Relaxed structures from a DFT study of an O vacancy near the interface of HfO2/SiO2 on Si0.5Ge0.5(001) strained to Si

They can include metastable forms and reference structures, such as a clean host or a free molecule. Learned potentials proposed many of the starting structures, and made any amorphous part.

A periodic cell (Ge40H4Hf33O129Si82), relaxed in r2SCAN:
288
Lattice="10.8885 0 0 0 10.8885 0 1.0953 -0.3708 38.3968" pbc="T T T"
O 2.901 2.693 0.004
O 8.367 8.064 0.054
Si 4.074 3.819 0.178
Si 9.495 9.232 0.157
Si 1.637 1.699 0.272
Si 7.248 6.923 0.35
Si 2.008 7.02 0.252
Si 4.09 9.391 0.268
Si 7.519 1.765 0.438
Si 9.159 3.564 0.462
Si 2.872 0.044 1.52
Si 0.243 8.065 1.46
Si 8.503 -0.008 1.588
Si 5.686 2.701 1.567
Si 3.055 5.439 1.59
Ge 5.65 8.168 1.568
Ge 0.117 2.739 1.698
Si 8.341 5.359 1.695
Si 4.3 1.323 2.941
Ge 1.591 9.457 2.918
Ge 1.6 4.134 3.007
Si 9.805 6.731 2.959
Ge 7.065 9.54 2.982
Ge 9.796 1.252 3.129
Ge 6.981 4.026 3.098
Ge 4.361 6.77 3.057
Si 2.964 2.681 4.343
Si 8.435 8.103 4.333
Si 5.63 -0.042 4.383
Si 0.215 5.425 4.44
Si 2.971 8.154 4.395
Si 8.411 2.663 4.458
Ge 5.679 5.413 4.532
Ge 0.3 10.773 4.484
Ge 1.666 1.335 5.842
Ge 7.037 1.277 5.808
Ge 4.245 4.012 5.847
Si 9.782 4.023 5.835
Ge 1.624 6.768 5.805
Ge 9.73 9.427 5.832
Si 4.328 9.476 5.821
Ge 7.119 6.8 5.865
Si 3.006 -0.056 7.237
Si 8.41 -0.065 7.229
Si 0.233 2.654 7.24
Ge 5.674 2.655 7.235
Si 2.959 5.42 7.249
Si 8.451 5.372 7.242
Si 5.673 8.116 7.244
Ge 0.237 8.085 7.261
Si 9.758 1.281 8.62
Ge 1.635 4.017 8.639
Si 4.338 6.728 8.645
Ge 1.628 9.477 8.65
Ge 4.333 1.29 8.687
Ge 7.06 4.03 8.651
Ge 9.76 6.719 8.701
Ge 7.092 9.438 8.654
Si 8.402 2.614 10.025
Si 3.002 8.09 10.03
Si 11.069 10.788 10.018
Ge 5.742 -0.072 10.093
Si 3.04 2.722 10.076
Ge 11.149 5.349 10.107
Si 5.667 5.36 10.062
Si 8.416 8.079 10.122
Ge 1.628 1.274 11.294
Ge 9.686 3.986 11.457
Ge 7.041 6.664 11.511
Ge 1.665 6.753 11.485
Ge 4.372 9.411 11.469
Si 9.757 9.447 11.499
Ge 7.089 1.308 11.555
Si 4.412 4.023 11.555
Si 3.016 -0.003 12.706
Ge 11.125 2.575 12.733
Si 3.069 5.428 12.893
Si 11.117 8.077 12.859
Si 8.387 10.746 12.947
Si 5.748 2.65 13.025
Si 8.37 5.291 12.961
Ge 5.698 8.036 12.992
Ge 1.631 3.992 14.06
Ge 1.737 9.461 14.063
Si 4.305 1.233 14.249
Ge 9.833 1.189 14.244
Si 9.737 6.724 14.236
Ge 4.306 6.711 14.527
Ge 7.065 9.432 14.493
Ge 7.14 3.905 14.592
Si 0.617 0.072 15.446
Si 11.025 5.185 15.406
Si 2.676 2.425 15.456
Si 3.352 8.683 15.614
Si 5.119 10.347 15.584
Si 9.038 2.769 15.787
Si 5.933 5.567 15.845
Si 8.251 7.758 15.788
O 1.614 1.272 15.941
O 10.059 4.015 16.095
O 7.083 6.693 16.171
H 0.911 5.907 16.439
O 3.038 3.23 16.815
O 11.153 10.161 16.842
H 5.39 -0.079 16.976
O 2.542 8.702 17.088
O 9.199 1.831 17.195
O 5.276 5.099 17.224
O 8.918 8.134 17.256
Si 1.253 9.344 17.843
O 9.983 5.947 18.29
Si 2.617 3.487 18.356
Si 5.528 3.864 18.387
O 1.375 4.543 18.449
Si 9.771 7.537 18.496
O 11.238 8.215 18.554
Si 9.35 2.019 18.777
O 1.953 2.104 18.919
O 1.756 10.358 19.009
O 9.875 3.469 19.096
O 3.936 3.945 19.122
Si 10.813 4.81 19.089
O 8.006 1.511 19.453
O 6.362 4.845 19.53
Si 1.524 0.852 19.785
O 10.636 1.053 19.942
O 9.019 7.791 19.935
O 6.541 10.2 20.2
O 10.902 5.217 20.633
Si 7.305 0.672 20.664
Si 6.392 5.08 21.088
O 2.172 0.82 21.24
Hf 5.979 8.754 21.444
O 8.641 0.253 21.534
Si 9.257 8.07 21.518
Si 10.027 1.07 21.593
O 6.207 6.655 21.554
O 6.512 1.551 21.742
O 7.839 4.822 21.807
O 10.365 9.142 21.813
O 9.95 2.638 21.928
O 5.26 4.174 21.852
O 3.225 5.805 21.981
Hf 9.85 4.609 22.154
O 4.114 8.306 22.17
O 7.812 8.49 22.235
O 1.518 7.786 22.424
O 2.75 3.248 22.545
Si 3.85 4.421 22.541
O 9.489 6.742 22.473
Si 2.97 7.241 22.646
O 10.845 0.463 22.832
O 5.59 10.185 22.789
Hf 2.866 1.178 23.113
Hf 7.571 6.565 23.433
Hf 11.551 9.326 23.413
O 11.33 4.941 23.504
O 2.565 10.047 23.504
Hf 6.5 0.945 23.67
O 4.754 1.914 23.82
O 1.407 1.961 24.143
O 8.425 1.975 24.199
O 3.827 4.641 24.208
O 6.463 5.026 24.158
O 5.876 7.607 24.246
O 8.903 4.875 24.252
O 3.316 7.259 24.315
Hf 4.453 9.192 24.28
Hf 1.81 3.952 24.585
Hf 10.362 1.537 24.728
O 11.443 7.901 24.926
Hf 10.391 6.131 25.041
O 8.625 7.398 25.029
O 5.997 10.296 25.149
O 10.73 10.511 25.133
Hf 7.505 3.647 25.278
Hf 5.055 5.989 25.299
O 3.434 0.556 25.359
O 6.541 1.773 25.692
O 10.972 3.258 25.724
O 1.358 5.599 25.819
Hf 4.502 2.254 25.945
O 3.691 8.907 26.21
O 2.708 3.112 26.279
O 5.585 4.075 26.283
Hf 2.164 7.423 26.288
O 8.462 9.811 26.61
O 6.651 6.349 26.656
O 3.759 6.138 26.813
Hf 6.71 -0.198 26.976
O 9.74 1.407 27.03
O 9.805 6.124 26.958
Hf 8.243 7.658 27.015
Hf 10.392 10.282 27.14
Hf 2.938 10.581 27.133
O 1.327 0.845 27.196
O 8.003 3.811 27.172
O 1.298 9.184 27.158
Hf 0.996 2.794 27.546
O 4.684 0.955 27.578
O 6.459 8.887 27.835
O 9.953 8.306 28.116
Hf 6.497 4.955 28.184
O 7.216 1.157 28.415
O 1.972 7.03 28.387
O 10.339 3.899 28.503
Hf 8.84 2.447 28.563
O 2.235 3.941 28.658
O 4.897 3.752 28.823
Hf 3.393 5.609 28.809
O 8.029 6.25 28.841
Hf 9.923 5.828 29.031
O 2.749 9.812 29.148
O 5.25 6.465 29.156
O 10.634 10.488 29.191
Hf 0.835 8.604 29.254
Hf 5.588 1.925 29.487
O 7.338 3.484 29.644
O 0.971 1.985 29.666
Hf 5.788 8.406 29.689
O 5.405 10.556 29.942
O 3.732 1.567 30.175
O 10.963 7.037 30.306
O 9.28 1.903 30.489
Hf 2.423 3.079 30.513
O 2.928 5.224 30.699
O 7.414 8.29 30.657
Hf 3.594 10.416 30.8
Hf 10.932 0.594 30.891
O 9.584 4.681 31.04
O 4.414 8.53 31.173
O 0.941 9.415 31.173
O 5.887 2.544 31.523
Hf 7.962 3.282 31.642
O 1.987 0.91 31.907
O 1.114 3.741 31.974
Si 7.739 8.468 32.23
Si 10.622 4.542 32.267
O 3.574 3.463 32.357
O 7.106 4.963 32.356
O 9.199 7.907 32.502
Hf 11.184 7.943 32.452
O 9.919 0.159 32.572
O 2.42 7.285 32.575
O 7.492 10.015 32.609
Si 4.886 2.659 32.818
Hf 2.565 5.255 32.772
O 7.86 1.77 32.904
O 11.268 5.886 32.874
O 6.538 7.636 33.039
O 3.252 9.894 32.999
Si 8.444 0.306 33.215
O 4.298 1.184 33.187
O 4.763 5.998 33.237
Si 2.792 0.532 33.294
Hf 4.091 8.013 33.264
O 9.83 3.623 33.375
Si 6.418 5.98 33.379
O 5.483 3.361 34.166
O 11.211 8.757 34.249
O 1.969 0.818 34.615
O 2.472 5.239 34.727
O 8.308 0.115 34.835
O 7.236 5.876 34.791
Si 10.038 3.463 35.039
O 3.465 7.648 35.122
O 11.559 2.907 35.396
O 8.835 2.542 35.566
O 3.534 2.572 35.647
O 9.696 4.947 35.567
O 9.293 7.491 35.562
Si 5.162 2.822 35.696
Si 10.79 8.162 35.69
O 6.246 1.591 35.811
Si 2.007 1.976 35.763
Si 8.53 6.076 35.773
Si 2.49 6.485 35.757
Si 7.859 1.272 35.869
O 11.87 7.011 36.029
O 5.498 3.79 36.97
O 10.853 9.215 36.957
O 1.93 1.25 37.21
O 2.91 5.895 37.213
O 7.924 5.96 37.276
O 8.193 0.788 37.362
H 5.803 9.571 37.427
H 10.719 3.608 37.519
O 4.068 7.903 38.23

A periodic cell (Ge40H4Hf33O129Si82, charge +2), relaxed in r2SCAN:
288
Lattice="10.8885 0 0 0 10.8885 0 1.0953 -0.3708 38.3968" pbc="T T T"
O 2.801 2.786 0.062
Si 4.008 3.878 0.137
O 8.266 8.166 0.093
Si 9.44 9.287 0.103
Si 1.944 7.061 0.206
Si 3.995 9.472 0.218
Si 1.559 1.757 0.255
Si 7.186 6.979 0.313
Si 7.459 1.823 0.403
Si 9.088 3.649 0.425
Si 0.169 8.12 1.435
Si 2.794 0.12 1.513
Si 5.613 2.765 1.542
Ge 5.566 8.248 1.521
Si 8.445 0.065 1.571
Si 2.99 5.508 1.581
Ge 10.918 2.821 1.681
Si 8.272 5.434 1.69
Si 4.206 1.419 2.915
Si 9.714 6.827 2.935
Ge 1.48 9.548 2.88
Ge 6.965 9.635 2.934
Ge 1.502 4.231 2.975
Ge 4.26 6.886 3.018
Ge 9.69 1.361 3.113
Ge 6.87 4.126 3.059
Si 2.86 2.781 4.328
Si 8.328 8.206 4.312
Si 5.532 0.062 4.358
Si 10.998 5.526 4.423
Si 2.863 8.268 4.387
Ge 0.199 -0.012 4.474
Si 8.294 2.784 4.455
Ge 5.572 5.525 4.513
Ge 6.902 1.405 5.781
Ge 1.545 1.456 5.825
Ge 4.124 4.141 5.814
Si 9.655 4.157 5.816
Ge 1.499 6.89 5.773
Ge 6.996 6.922 5.839
Si 4.208 9.609 5.794
Ge 9.609 9.55 5.803
Si 2.882 0.072 7.238
Si 8.285 0.078 7.213
Ge 5.539 2.788 7.24
Si 10.986 2.786 7.22
Si 8.321 5.508 7.244
Si 2.829 5.551 7.236
Si 5.546 8.252 7.22
Ge 11.007 8.219 7.261
Si 9.62 1.429 8.6
Ge 1.47 4.173 8.603
Ge 6.922 4.172 8.643
Si 4.197 6.881 8.607
Ge 1.487 9.631 8.649
Ge 6.937 9.609 8.61
Ge 4.168 1.45 8.688
Ge 9.615 6.882 8.692
Si 10.918 0.066 10.027
Si 8.268 2.757 10.03
Si 5.509 5.52 10.035
Si 2.866 8.235 10.021
Ge 5.603 0.094 10.099
Si 2.824 2.875 10.082
Ge 11.005 5.503 10.118
Si 8.276 8.299 10.101
Ge 1.397 1.468 11.349
Ge 6.878 6.896 11.407
Ge 4.21 9.586 11.447
Ge 9.548 4.131 11.46
Si 4.199 4.198 11.492
Ge 1.507 6.931 11.475
Si 9.592 9.662 11.522
Ge 6.963 1.459 11.563
Si 2.826 0.166 12.706
Si 8.214 5.559 12.846
Si 10.965 8.279 12.847
Ge 10.879 2.712 12.904
Si 5.53 2.827 12.914
Si 2.872 5.579 12.892
Ge 5.585 8.241 12.967
Si 8.261 0.07 13.056
Ge 1.46 4.154 14.119
Ge 1.49 9.715 14.084
Si 4.166 1.389 14.19
Si 9.605 6.898 14.182
Ge 6.845 4.252 14.303
Ge 4.114 6.961 14.421
Ge 6.943 9.579 14.538
Ge 9.523 1.444 14.561
Si 10.818 5.349 15.434
Si 2.589 2.583 15.455
Si 3.168 8.88 15.549
Si 0.445 0.291 15.622
Si 4.971 10.523 15.564
Si 5.74 5.833 15.733
Si 8.437 3.278 15.78
Si 8.188 7.869 15.827
O 1.514 1.468 15.977
O 9.691 4.3 16.044
O 6.965 6.837 16.144
H 0.694 6.064 16.477
O 3.121 3.333 16.779
H 5.208 0.113 16.954
O 2.433 8.706 17.012
O 11.159 10.324 16.991
O 5.062 5.337 17.11
O 7.612 3.089 17.171
O 8.965 8.079 17.251
Si 1.289 9.444 17.931
O 0.976 3.918 18.226
Si 2.546 3.482 18.296
O 10.075 5.933 18.351
Si 9.83 7.524 18.534
Si 4.545 5.805 18.621
O 11.249 8.305 18.599
Si 7.776 3.179 18.803
O 2.809 2.07 19.016
O 9.354 3.471 19.036
Si 10.59 4.537 19.029
O 3.418 4.67 18.976
O 2.073 10.379 18.973
O 7.32 1.751 19.393
O 6.854 4.385 19.456
Si 2.199 0.845 19.884
O 9.018 7.757 19.924
O 0.684 1.316 20.222
O 6.77 10.119 20.259
O 10.981 4.81 20.55
O 9.189 0.404 20.631
Si 7.566 0.633 20.561
Si 6.667 4.855 21.045
O 3.072 0.555 21.192
Si 10.476 1.046 21.356
O 6.544 6.453 21.413
Si 9.284 7.946 21.52
Hf 6.102 8.695 21.472
O 5.368 4.053 21.626
O 8.016 4.391 21.782
O 3.356 5.676 21.935
O 10.424 8.945 21.866
O 7.166 1.208 21.997
O 4.279 8.132 22.134
O 10.191 2.415 22.241
Hf 9.992 4.444 22.188
O 9.487 6.534 22.334
O 7.896 8.423 22.31
O 1.664 7.664 22.378
O 2.965 3.073 22.468
Si 4.011 4.29 22.458
O 11.098 0.235 22.619
Si 3.114 7.109 22.625
O 5.583 10.135 22.831
Hf 3.263 0.987 23.128
Hf 0.808 9.179 23.391
O 11.496 4.834 23.477
Hf 7.697 6.46 23.503
O 2.711 9.886 23.551
Hf 6.689 0.74 23.854
O 5.033 1.876 23.884
O 1.696 1.766 24.04
O 3.982 4.525 24.12
O 6.598 4.889 24.112
O 5.991 7.458 24.202
Hf 10.551 1.469 24.284
O 8.527 1.856 24.324
O 9.037 4.759 24.26
O 3.44 7.13 24.299
Hf 4.574 9.071 24.346
Hf 1.99 3.773 24.509
O 11.568 7.767 24.919
O 8.772 7.306 25.023
O 10.779 10.523 25.026
Hf 10.534 5.979 25.058
O 6.273 10.037 25.206
O 3.779 0.32 25.336
Hf 7.64 3.508 25.292
Hf 5.166 5.84 25.264
O 11.114 3.03 25.559
O 1.484 5.423 25.813
O 6.691 1.574 25.852
Hf 4.659 2.13 26.034
O 2.838 2.961 26.218
O 5.713 3.939 26.219
Hf 2.271 7.263 26.289
O 3.819 8.717 26.262
O 6.77 6.226 26.621
O 3.874 5.967 26.788
O 8.694 9.694 26.772
O 9.873 5.947 26.916
Hf 8.378 7.514 27.041
O 1.377 9.058 27.144
Hf 10.61 10.352 27.08
Hf 6.913 10.57 27.057
O 1.543 0.721 27.151
O 8.095 3.692 27.195
Hf 3.109 10.411 27.154
O 10.007 1.391 27.31
Hf 1.03 2.66 27.462
O 4.785 0.809 27.647
O 6.597 8.749 27.867
Hf 6.594 4.847 28.169
O 10.065 7.9 28.3
O 2.054 6.862 28.362
O 7.354 1.058 28.498
O 10.47 3.859 28.506
O 2.324 3.739 28.625
Hf 8.962 2.429 28.665
O 4.993 3.591 28.73
Hf 3.467 5.421 28.776
O 8.103 6.118 28.832
Hf 10.031 5.807 29.045
O 5.311 6.321 29.149
O 2.862 9.661 29.135
O 10.71 10.285 29.165
Hf 0.926 8.46 29.258
Hf 5.68 1.81 29.501
O 1.003 1.818 29.651
O 7.379 3.405 29.694
Hf 5.849 8.263 29.685
O 5.482 10.425 29.964
O 3.809 1.455 30.205
O 11.145 6.9 30.414
Hf 2.436 2.922 30.501
O 9.355 1.83 30.575
O 2.99 5.074 30.676
O 7.46 8.159 30.677
Hf 3.668 10.305 30.795
Hf 10.975 0.443 30.877
O 9.604 4.624 31.041
O 4.475 8.415 31.188
O 1.021 9.321 31.174
O 5.925 2.46 31.547
Hf 8.001 3.2 31.677
O 2.02 0.826 31.909
O 1.13 3.659 31.95
Si 7.784 8.367 32.243
Si 10.65 4.472 32.251
O 3.572 3.346 32.376
O 7.146 4.879 32.387
Hf 11.235 7.835 32.419
O 9.244 7.806 32.52
O 9.958 0.044 32.583
O 2.461 7.183 32.566
O 7.533 9.912 32.63
Hf 2.586 5.154 32.74
Si 4.903 2.569 32.815
O 7.89 1.676 32.943
O 11.303 5.783 32.92
O 3.295 9.809 33.001
O 6.571 7.55 33.059
Si 8.485 0.21 33.221
O 4.331 1.102 33.237
O 4.788 5.907 33.243
Hf 4.131 7.923 33.238
Si 2.825 0.445 33.29
O 9.837 3.557 33.364
Si 6.437 5.898 33.383
O 5.49 3.306 34.159
O 11.262 8.686 34.234
O 1.991 0.75 34.614
O 2.489 5.174 34.724
O 7.238 5.805 34.814
O 8.328 0.046 34.858
Si 10.037 3.415 35.012
O 3.488 7.594 35.124
O 11.554 2.857 35.395
O 8.841 2.501 35.578
O 9.701 4.893 35.574
O 9.314 7.445 35.577
Si 2.001 1.929 35.726
O 3.532 2.515 35.675
Si 5.155 2.78 35.671
Si 2.501 6.438 35.719
Si 10.815 8.114 35.656
Si 7.857 1.232 35.839
O 6.244 1.561 35.835
Si 8.545 6.031 35.751
O 11.891 6.977 36.069
O 5.464 3.776 36.949
O 10.838 9.2 36.922
O 1.885 1.243 37.208
O 2.92 5.877 37.212
O 7.93 5.952 37.272
O 8.163 0.781 37.367
H 5.685 9.663 37.378
H 10.683 3.721 37.509
O 3.964 7.982 38.234

A periodic cell (Ge40H4Hf33O129Si82), relaxed in r2SCAN:
288
Lattice="10.8885 0 0 0 10.8885 0 1.0953 -0.3708 38.3968" pbc="T T T"
O 2.843 2.731 0.008
O 8.307 8.111 0.056
Si 9.459 9.256 0.146
Si 4.031 3.844 0.168
Si 1.967 7.036 0.243
Si 4.034 9.419 0.237
Si 1.59 1.724 0.27
Si 7.209 6.952 0.35
Si 7.481 1.792 0.428
Si 9.115 3.599 0.441
Si 0.2 8.088 1.442
Si 2.826 0.074 1.498
Si 5.642 2.73 1.546
Ge 5.598 8.204 1.541
Si 8.47 0.027 1.575
Si 3.02 5.47 1.582
Ge 0.068 2.776 1.682
Si 8.304 5.393 1.683
Si 4.249 1.361 2.915
Si 9.758 6.77 2.941
Ge 1.537 9.496 2.89
Ge 1.547 4.176 2.985
Ge 4.312 6.818 3.039
Ge 7.012 9.582 2.951
Ge 9.745 1.299 3.117
Ge 6.926 4.07 3.067
Si 2.911 2.723 4.311
Si 8.381 8.149 4.301
Si 5.578 0.004 4.351
Si 8.35 2.716 4.427
Si 0.165 5.471 4.415
Si 2.916 8.204 4.364
Ge 5.632 5.46 4.504
Ge 0.252 10.817 4.459
Ge 6.97 1.339 5.769
Ge 1.612 1.387 5.811
Ge 4.188 4.064 5.807
Si 9.717 4.078 5.799
Ge 1.565 6.825 5.768
Ge 7.065 6.853 5.831
Si 4.268 9.531 5.784
Ge 9.671 9.479 5.798
Si 2.948 -0.002 7.205
Si 8.35 0.005 7.174
Ge 5.604 2.708 7.203
Si 11.055 2.711 7.19
Si 8.393 5.431 7.209
Si 2.902 5.48 7.197
Ge 11.068 8.14 7.227
Si 5.614 8.175 7.194
Si 9.696 1.341 8.571
Ge 1.56 4.087 8.569
Ge 6.993 4.09 8.607
Si 4.271 6.796 8.587
Ge 1.565 9.539 8.616
Ge 7.019 9.524 8.583
Ge 4.257 1.352 8.662
Ge 9.696 6.784 8.668
Si 11.002 -0.033 9.977
Si 8.341 2.674 9.969
Si 2.926 2.786 10.015
Si 5.591 5.434 9.997
Si 2.947 8.154 9.985
Si 8.355 8.196 10.04
Ge 5.675 -0.015 10.053
Ge 11.102 5.414 10.059
Ge 1.527 1.35 11.274
Ge 9.645 4.036 11.39
Ge 1.602 6.834 11.44
Ge 6.962 6.806 11.38
Ge 4.297 9.48 11.44
Ge 7.042 1.359 11.498
Si 4.289 4.101 11.452
Si 9.687 9.533 11.463
Si 2.926 0.067 12.666
Ge 11.001 2.6 12.752
Si 2.976 5.489 12.848
Si 8.342 5.474 12.751
Si 11.066 8.175 12.81
Si 8.336 -0.064 12.943
Si 5.621 2.718 12.852
Ge 5.65 8.113 12.951
Ge 1.532 4.048 14.015
Ge 1.621 9.585 14.063
Si 4.251 1.304 14.167
Ge 7.013 4.124 14.186
Si 9.698 6.801 14.155
Ge 9.697 1.266 14.356
Ge 4.207 6.809 14.464
Ge 7.024 9.491 14.481
Si 2.635 2.501 15.371
Si 10.89 5.202 15.354
Si 0.549 0.17 15.547
Si 8.634 3.02 15.527
Si 5.058 10.422 15.526
Si 5.926 5.662 15.629
Si 3.274 8.768 15.56
Si 8.261 7.804 15.761
O 1.576 1.381 15.922
O 9.795 4.107 15.972
O 7.061 6.747 16.081
H 0.763 5.854 16.441
O 3.087 3.307 16.707
H 5.302 0.013 16.918
O 7.885 2.463 16.869
O 5.443 5.004 17.026
O 2.52 8.684 17.044
O 11.229 10.268 16.969
O 8.97 8.034 17.234
Si 1.31 9.354 17.916
Si 2.693 3.323 18.276
O 10.095 5.88 18.313
Si 7.697 2.942 18.421
O 1.166 3.962 18.438
Si 5.614 4.337 18.486
Si 9.826 7.465 18.503
O 11.257 8.211 18.559
O 2.698 1.816 18.841
O 9.226 3.485 18.827
O 4.048 3.993 18.937
Si 10.56 4.462 18.973
O 1.971 10.211 19.116
O 7.3 1.664 19.335
O 6.106 5.433 19.592
Si 2.095 0.75 19.877
O 9.022 7.722 19.922
O 0.609 1.31 20.244
O 6.669 10.15 20.306
O 10.772 4.728 20.543
Si 7.507 0.647 20.572
O 9.117 0.385 20.677
O 2.975 0.618 21.22
Si 6.439 5.186 21.156
Si 10.389 1.082 21.37
O 7.874 4.545 21.495
Si 9.235 8.01 21.511
Hf 6.03 8.849 21.627
O 5.318 4.176 21.787
O 6.405 6.689 21.791
O 10.411 8.979 21.838
O 7.101 1.258 22.002
O 3.293 5.788 21.983
O 10.06 2.457 22.239
Hf 9.78 4.498 22.167
O 4.179 8.268 22.201
O 7.895 8.596 22.34
O 9.37 6.617 22.393
O 2.882 3.175 22.514
Si 3.921 4.398 22.532
O 1.581 7.723 22.46
O 10.986 0.291 22.659
Si 3.046 7.216 22.685
O 5.422 10.312 22.906
Hf 3.185 1.065 23.134
Hf 0.708 9.256 23.421
O 11.34 4.859 23.479
Hf 7.619 6.664 23.631
O 2.594 9.985 23.607
Hf 6.606 0.878 23.883
O 4.937 1.998 23.93
O 1.6 1.83 24.041
O 6.506 5.048 24.141
O 3.865 4.642 24.185
Hf 10.452 1.557 24.288
O 8.432 2.008 24.343
O 8.899 4.892 24.279
O 5.915 7.646 24.342
O 3.375 7.242 24.362
Hf 4.462 9.219 24.442
Hf 1.875 3.847 24.504
O 11.489 7.854 24.966
Hf 10.459 6.061 25.063
O 8.748 7.472 25.104
O 10.664 10.617 25.059
O 6.241 10.168 25.225
Hf 7.535 3.64 25.333
Hf 5.076 5.961 25.305
O 3.74 0.365 25.373
O 11.029 3.098 25.582
O 1.407 5.506 25.801
O 6.612 1.693 25.889
Hf 4.578 2.226 26.064
O 2.745 3.026 26.221
O 5.62 4.042 26.244
Hf 2.183 7.342 26.326
O 3.745 8.797 26.346
O 6.724 6.298 26.65
O 3.79 6.053 26.827
O 8.626 9.788 26.847
O 9.814 6.021 26.935
Hf 6.839 -0.23 27.091
Hf 8.322 7.607 27.106
Hf 10.546 10.438 27.11
O 1.48 0.794 27.169
O 8.024 3.779 27.228
O 1.304 9.136 27.188
Hf 3.044 10.492 27.223
O 9.95 1.472 27.353
Hf 0.962 2.733 27.48
O 4.721 0.891 27.677
O 6.522 8.827 27.885
Hf 6.534 4.93 28.211
O 9.995 7.965 28.349
O 1.971 6.925 28.391
O 7.296 1.146 28.523
O 10.415 3.933 28.525
O 2.269 3.807 28.638
Hf 8.902 2.513 28.7
O 4.935 3.663 28.753
Hf 3.397 5.492 28.808
O 8.045 6.189 28.871
Hf 9.977 5.873 29.077
O 5.247 6.394 29.17
O 2.795 9.738 29.185
O 10.648 10.353 29.196
Hf 0.857 8.528 29.301
Hf 5.628 1.892 29.532
O 0.952 1.884 29.667
O 7.323 3.486 29.727
Hf 5.792 8.333 29.713
O 5.438 10.493 29.984
O 3.757 1.519 30.218
O 11.095 6.951 30.437
Hf 2.386 2.984 30.519
O 9.307 1.899 30.594
O 2.939 5.125 30.698
O 7.405 8.205 30.695
Hf 3.633 10.373 30.839
Hf 10.926 0.506 30.906
O 9.56 4.682 31.06
O 4.425 8.477 31.207
O 0.943 9.375 31.21
O 5.874 2.523 31.563
Hf 7.954 3.258 31.718
O 1.972 0.87 31.921
O 1.081 3.705 31.965
Si 10.601 4.516 32.275
Si 7.734 8.413 32.262
O 3.524 3.392 32.393
O 7.1 4.94 32.401
O 9.195 7.854 32.529
Hf 11.188 7.882 32.468
O 9.904 0.103 32.594
O 2.416 7.226 32.582
O 7.484 9.963 32.625
Si 4.855 2.615 32.839
Hf 2.537 5.197 32.776
O 7.829 1.715 32.945
O 11.257 5.825 32.944
O 3.238 9.849 33.016
O 6.524 7.602 33.083
Si 8.431 0.255 33.237
O 4.285 1.129 33.206
Si 2.773 0.486 33.309
O 4.748 5.954 33.26
Hf 4.079 7.963 33.281
O 9.787 3.588 33.371
Si 6.397 5.948 33.416
O 5.457 3.331 34.176
O 11.215 8.725 34.264
O 1.945 0.782 34.626
O 2.463 5.201 34.737
O 7.204 5.845 34.831
O 8.283 0.07 34.859
Si 10.003 3.435 35.035
O 3.44 7.617 35.138
O 11.527 2.88 35.384
O 8.804 2.514 35.568
O 9.666 4.917 35.569
O 9.278 7.467 35.573
O 3.504 2.542 35.652
Si 5.13 2.8 35.702
Si 10.777 8.137 35.695
O 6.213 1.568 35.828
Si 1.974 1.954 35.757
Si 8.512 6.055 35.786
Si 2.465 6.451 35.761
Si 7.826 1.244 35.87
O 11.846 6.976 36.05
O 10.836 9.208 36.948
O 5.463 3.788 36.96
O 1.883 1.248 37.214
O 2.888 5.875 37.224
O 7.908 5.951 37.291
O 8.158 0.778 37.371
H 5.74 9.597 37.394
H 10.686 3.644 37.504
O 4.009 7.93 38.212
